Relaxed structures: P4/mmm CoPt(101) on Fm-3m Pd(111)

1 cell of CoPt(101) on 2 of Pd(111), with [010] along [10-1]; the film is strained by +4.4% and +3.1% in the plane and −4.1% along its normal. The learned potential PET-MAD placed the film on the substrate, for up to three pairs of terminations. DFT then relaxed up to 6 Å on each side of the interface, with the rest of the substrate held and the rest of the film rigid, and the same atoms of each slab alone.

The interface (6 Co, 12 Pd and 6 Pt atoms), relaxed in r2SCAN+rVV10:
24
Lattice="2.7557 0 0 0 4.7731 0 0 0 38.4" pbc="T T F"
Pd 1.381 0.795 7.336
Pd 0.003 3.182 7.336
Pd 0.001 1.588 9.591
Pd 1.379 3.974 9.591
Pd 0 0 11.818
Pd 1.378 2.387 11.818
Pd 1.382 0.79 14.04
Pd 0.003 3.177 14.045
Pd 0.005 1.565 16.28
Pd 1.382 3.95 16.279
Pd 1.381 2.373 18.54
Pd 0.004 4.726 18.517
Pt 1.385 0.806 20.706
Co 0.015 3.115 20.666
Co 0.009 1.494 22.778
Pt 1.39 3.887 22.77
Pt 1.379 2.255 24.882
Co 0 4.643 24.869
Pt 1.371 0.606 26.986
Co 2.749 2.992 26.986
Co 2.749 1.363 29.065
Pt 1.371 3.749 29.065
Pt 1.371 2.12 31.144
Co 2.749 4.507 31.144

The strained slab of P4/mmm CoPt(101) alone (6 Co and 6 Pt atoms), relaxed in r2SCAN+rVV10:
12
Lattice="2.7557 0 0 0 4.7731 0 0 0 24" pbc="T T F"
Pt 1.389 0.807 6.728
Co 2.743 3.057 6.816
Co 0.018 1.453 8.825
Pt 1.393 3.891 8.834
Pt 1.38 2.26 10.937
Co 0.015 4.64 10.936
Pt 1.382 0.619 13.039
Co 0.004 3.005 13.039
Co 0.004 1.376 15.118
Pt 1.382 3.763 15.118
Pt 1.382 2.133 17.197
Co 0.004 4.52 17.197
